Relaxed crystal structures

Ti12Sn3SiO32 (C2), relaxed in r2SCANh:
{"group": "C2", "cell": {"a": 13.362, "b": 11.023, "c": 9.1, "beta": 132.68}, "sites": [["Ti", "4c", 0.0012, 0, 0.255], ["Ti", "4c", 0.0056, 0.4993, 0.258], ["Ti", "4c", 0.2404, 0.6695, 0.9812], ["Ti", "4c", 0.2435, 0.9264, 0.7497], ["Ti", "4c", 0.2449, 0.6751, 0.5034], ["Ti", "4c", 0.2491, 0.9238, 0.2482], ["Sn", "2a", 0, 0.2515, 0], ["Sn", "2a", 0, 0.7492, 0], ["Sn", "2b", 0, 0.2461, 0.5], ["Si", "2b", 0, 0.755, 0.5], ["O", "4c", 0.0771, 0.6497, 0.7021], ["O", "4c", 0.0773, 0.8841, 0.6865], ["O", "4c", 0.0856, 0.3939, 0.7003], ["O", "4c", 0.0866, 0.8925, 0.2033], ["O", "4c", 0.0887, 0.6352, 0.23], ["O", "4c", 0.0901, 0.1362, 0.2297], ["O", "4c", 0.0916, 0.1329, 0.7329], ["O", "4c", 0.093, 0.3928, 0.2095], ["O", "4c", 0.1518, 0.7711, 0.5462], ["O", "4c", 0.1607, 0.5243, 0.0209], ["O", "4c", 0.1625, 0.0243, 0.5302], ["O", "4c", 0.1646, 0.0241, 0.0308], ["O", "4c", 0.1665, 0.5238, 0.5321], ["O", "4c", 0.1721, 0.7753, 0.053], ["O", "4c", 0.173, 0.2749, 0.5532], ["O", "4c", 0.1728, 0.2772, 0.0554]]}

ZrTi12Sn3O32 (C2), relaxed in r2SCANh:
{"group": "C2", "cell": {"a": 13.449, "b": 11.119, "c": 9.208, "beta": 132.51}, "sites": [["Zr", "2a", 0, 0, 0], ["Ti", "4c", 0.0003, 0.2606, 0.25], ["Ti", "4c", 0.0025, 0.7597, 0.2583], ["Ti", "4c", 0.2456, 0.1861, 0.2449], ["Ti", "4c", 0.2476, 0.4325, 0.4939], ["Ti", "4c", 0.2494, 0.4323, 0.0007], ["Ti", "4c", 0.2493, 0.6911, 0.2485], ["Sn", "2a", 0, 0.5132, 0], ["Sn", "2b", 0, 0.012, 0.5], ["Sn", "2b", 0, 0.5104, 0.5], ["O", "4c", 0.086, 0.1553, 0.2007], ["O", "4c", 0.0856, 0.6548, 0.7007], ["O", "4c", 0.0874, 0.1556, 0.7026], ["O", "4c", 0.0868, 0.3976, 0.2264], ["O", "4c", 0.0874, 0.6558, 0.2031], ["O", "4c", 0.0879, 0.8981, 0.7291], ["O", "4c", 0.0895, 0.3974, 0.7305], ["O", "4c", 0.093, 0.8965, 0.2398], ["O", "4c", 0.1591, 0.7881, 0.0277], ["O", "4c", 0.1615, 0.2849, 0.5268], ["O", "4c", 0.1634, 0.2855, 0.0286], ["O", "4c", 0.1637, 0.7837, 0.5331], ["O", "4c", 0.1721, 0.5359, 0.5546], ["O", "4c", 0.1728, 0.0374, 0.5566], ["O", "4c", 0.1726, 0.5382, 0.0556], ["O", "4c", 0.1739, 0.0386, 0.0557]]}

Ti12Sn3O30(NO2) (C2), relaxed in r2SCANh:
{"group": "C2", "cell": {"a": 13.511, "b": 11.182, "c": 9.166, "beta": 132.45}, "sites": [["Ti", "4c", 0.0073, 0, 0.2414], ["Ti", "4c", 0.0101, 0.5045, 0.2621], ["Ti", "4c", 0.23, 0.412, 0.7327], ["Ti", "4c", 0.2368, 0.6728, 0.9709], ["Ti", "4c", 0.2492, 0.4375, 0.2473], ["Ti", "4c", 0.2498, 0.6796, 0.4994], ["Sn", "2a", 0, 0.2577, 0], ["Sn", "2a", 0, 0.7536, 0], ["Sn", "2b", 0, 0.7704, 0.5], ["N", "2b", 0, 0.2015, 0.5], ["O", "4c", 0.0632, 0.1564, 0.6584], ["O", "4c", 0.0831, 0.1461, 0.2305], ["O", "4c", 0.0839, 0.8998, 0.1939], ["O", "4c", 0.0846, 0.6501, 0.7212], ["O", "4c", 0.0867, 0.401, 0.2003], ["O", "4c", 0.0874, 0.644, 0.2306], ["O", "4c", 0.0875, 0.9086, 0.7037], ["O", "4c", 0.0908, 0.4113, 0.7163], ["O", "4c", 0.1582, 0.0401, 0.0088], ["O", "4c", 0.1625, 0.5296, 0.5306], ["O", "4c", 0.1653, 0.0315, 0.53], ["O", "4c", 0.1667, 0.5377, 0.0355], ["O", "4c", 0.1712, 0.2824, 0.0522], ["O", "4c", 0.1721, 0.7842, 0.5564], ["O", "4c", 0.173, 0.7813, 0.0542], ["O", "4c", 0.184, 0.2876, 0.5618]]}

Ti12Sn3O28(CO4) (C2), relaxed in r2SCANh:
{"group": "C2", "cell": {"a": 13.137, "b": 11.335, "c": 9.024, "beta": 132.45}, "sites": [["Ti", "4c", 0.0093, 0, 0.2596], ["Ti", "4c", 0.0098, 0.5124, 0.258], ["Ti", "4c", 0.2324, 0.1855, 0.5003], ["Ti", "4c", 0.2379, 0.4374, 0.757], ["Ti", "4c", 0.2455, 0.1753, 0.9871], ["Ti", "4c", 0.2482, 0.4319, 0.2443], ["Sn", "2a", 0, 0.2552, 0], ["Sn", "2a", 0, 0.7612, 0], ["Sn", "2b", 0, 0.7543, 0.5], ["C", "2b", 0, 0.1988, 0.5], ["O", "4c", 0.0713, 0.1358, 0.6785], ["O", "4c", 0.0849, 0.8968, 0.7006], ["O", "4c", 0.0858, 0.1414, 0.2293], ["O", "4c", 0.0867, 0.3975, 0.2027], ["O", "4c", 0.0913, 0.4163, 0.7259], ["O", "4c", 0.0924, 0.65, 0.7413], ["O", "4c", 0.0949, 0.8975, 0.2115], ["O", "4c", 0.0968, 0.649, 0.2327], ["O", "4c", 0.1087, 0.2611, 0.5251], ["O", "4c", 0.1584, 0.035, 0.0151], ["O", "4c", 0.1626, 0.5315, 0.5332], ["O", "4c", 0.1646, 0.5368, 0.0399], ["O", "4c", 0.1704, 0.0274, 0.5327], ["O", "4c", 0.1713, 0.281, 0.0478], ["O", "4c", 0.1783, 0.779, 0.5535], ["O", "4c", 0.1797, 0.7864, 0.0663]]}

HfTi12Sn3O32 (C2), relaxed in r2SCANh:
{"group": "C2", "cell": {"a": 13.45, "b": 11.124, "c": 9.195, "beta": 132.52}, "sites": [["Hf", "2a", 0, 0, 0], ["Ti", "4c", 0.0005, 0.2571, 0.2504], ["Ti", "4c", 0.002, 0.7562, 0.2563], ["Ti", "4c", 0.2467, 0.1827, 0.2459], ["Ti", "4c", 0.2486, 0.4284, 0.4961], ["Ti", "4c", 0.2494, 0.6863, 0.2486], ["Ti", "4c", 0.2496, 0.4284, 0.0005], ["Sn", "2a", 0, 0.5087, 0], ["Sn", "2b", 0, 0.0078, 0.5], ["Sn", "2b", 0, 0.5068, 0.5], ["O", "4c", 0.086, 0.1514, 0.2004], ["O", "4c", 0.0858, 0.6511, 0.701], ["O", "4c", 0.0871, 0.1516, 0.7024], ["O", "4c", 0.0874, 0.3938, 0.2274], ["O", "4c", 0.0872, 0.6518, 0.2028], ["O", "4c", 0.0881, 0.8939, 0.7291], ["O", "4c", 0.0891, 0.3935, 0.7301], ["O", "4c", 0.0912, 0.8933, 0.2362], ["O", "4c", 0.1605, 0.7831, 0.0282], ["O", "4c", 0.162, 0.281, 0.5276], ["O", "4c", 0.1631, 0.2814, 0.0287], ["O", "4c", 0.1635, 0.7801, 0.5322], ["O", "4c", 0.1723, 0.5322, 0.5551], ["O", "4c", 0.1726, 0.0333, 0.5559], ["O", "4c", 0.1733, 0.0342, 0.0552], ["O", "4c", 0.1726, 0.5339, 0.0556]]}

Ti12Sn3GeO32 (C2), relaxed in r2SCANh:
{"group": "C2", "cell": {"a": 13.393, "b": 11.065, "c": 9.124, "beta": 132.61}, "sites": [["Ti", "4c", 0.0009, 0, 0.2534], ["Ti", "4c", 0.0033, 0.5009, 0.2554], ["Ti", "4c", 0.2451, 0.6707, 0.9901], ["Ti", "4c", 0.2464, 0.9272, 0.75], ["Ti", "4c", 0.2473, 0.6735, 0.5023], ["Ti", "4c", 0.2494, 0.9258, 0.2487], ["Sn", "2a", 0, 0.2516, 0], ["Sn", "2a", 0, 0.7499, 0], ["Sn", "2b", 0, 0.2483, 0.5], ["Ge", "2b", 0, 0.7529, 0.5], ["O", "4c", 0.0811, 0.6442, 0.7123], ["O", "4c", 0.0814, 0.8886, 0.6934], ["O", "4c", 0.0862, 0.3944, 0.701], ["O", "4c", 0.0867, 0.8935, 0.2027], ["O", "4c", 0.0894, 0.1367, 0.2294], ["O", "4c", 0.0888, 0.6359, 0.2295], ["O", "4c", 0.0905, 0.135, 0.7317], ["O", "4c", 0.0908, 0.3938, 0.2069], ["O", "4c", 0.1597, 0.7733, 0.5496], ["O", "4c", 0.1616, 0.5247, 0.0238], ["O", "4c", 0.1625, 0.0248, 0.5296], ["O", "4c", 0.1638, 0.0245, 0.0299], ["O", "4c", 0.1652, 0.524, 0.5308], ["O", "4c", 0.1723, 0.7759, 0.054], ["O", "4c", 0.1729, 0.2756, 0.5538], ["O", "4c", 0.1727, 0.2772, 0.0553]]}

Ti12Sn3O28(CO4) (P1), no spin, relaxed in r2SCANh:
{"group": "P1", "cell": {"a": 8.717, "b": 8.824, "c": 9.102, "alpha": 58.28, "beta": 121.15, "gamma": 100.49}, "sites": [["Ti", "1a", 0.009, 0.991, 0.26], ["Ti", "1a", 0.9963, 0.0085, 0.7599], ["Ti", "1a", 0.5126, 0.497, 0.2662], ["Ti", "1a", 0.504, 0.5057, 0.7616], ["Ti", "1a", 0.4216, 0.9089, 0.5035], ["Ti", "1a", 0.9326, 0.4274, 0.506], ["Ti", "1a", 0.672, 0.189, 0.7708], ["Ti", "1a", 0.1838, 0.6431, 0.2764], ["Ti", "1a", 0.4235, 0.9212, 1.0136], ["Ti", "1a", 0.9217, 0.4322, 0.0013], ["Ti", "1a", 0.6858, 0.1828, 0.2616], ["Ti", "1a", 0.182, 0.6779, 0.7661], ["Sn", "1a", 0.2577, 0.2537, 0.0084], ["Sn", "1a", 0.7553, 0.7607, 0.0056], ["Sn", "1a", 0.7624, 0.7622, 0.505], ["C", "1a", 0.243, 0.1298, 0.5299], ["O", "1a", 0.2347, 0.0753, 0.6864], ["O", "1a", 0.103, 0.1981, 0.355], ["O", "1a", 0.9901, 0.8166, 0.7089], ["O", "1a", 0.8165, 0.9915, 0.3042], ["O", "1a", 0.2282, 0.051, 0.2346], ["O", "1a", 0.0599, 0.2265, 0.7787], ["O", "1a", 0.4869, 0.3087, 0.2127], ["O", "1a", 0.3161, 0.4831, 0.811], ["O", "1a", 0.5041, 0.3221, 0.7263], ["O", "1a", 0.3209, 0.5017, 0.2944], ["O", "1a", 0.7428, 0.5606, 0.7433], ["O", "1a", 0.5594, 0.7379, 0.2751], ["O", "1a", 0.9821, 0.8209, 0.2005], ["O", "1a", 0.8062, 0.99, 0.7977], ["O", "1a", 0.7315, 0.5569, 0.236], ["O", "1a", 0.5564, 0.731, 0.7804], ["O", "1a", 0.3998, 0.1053, 0.5519], ["O", "1a", 0.1083, 0.475, 0.4485], ["O", "1a", 0.1943, 0.8775, 0.0172], ["O", "1a", 0.8744, 0.1992, 0.989], ["O", "1a", 0.6859, 0.3609, 0.5399], ["O", "1a", 0.3754, 0.6951, 0.4808], ["O", "1a", 0.7061, 0.3685, 0.0475], ["O", "1a", 0.3694, 0.698, 0.9721], ["O", "1a", 0.192, 0.8477, 0.5381], ["O", "1a", 0.8629, 0.1988, 0.4744], ["O", "1a", 0.4526, 0.1084, 0.0575], ["O", "1a", 0.1138, 0.4476, 0.9632], ["O", "1a", 0.9522, 0.6035, 0.568], ["O", "1a", 0.6089, 0.9538, 0.4529], ["O", "1a", 0.9561, 0.6108, 0.0637], ["O", "1a", 0.6095, 0.961, 0.947]]}
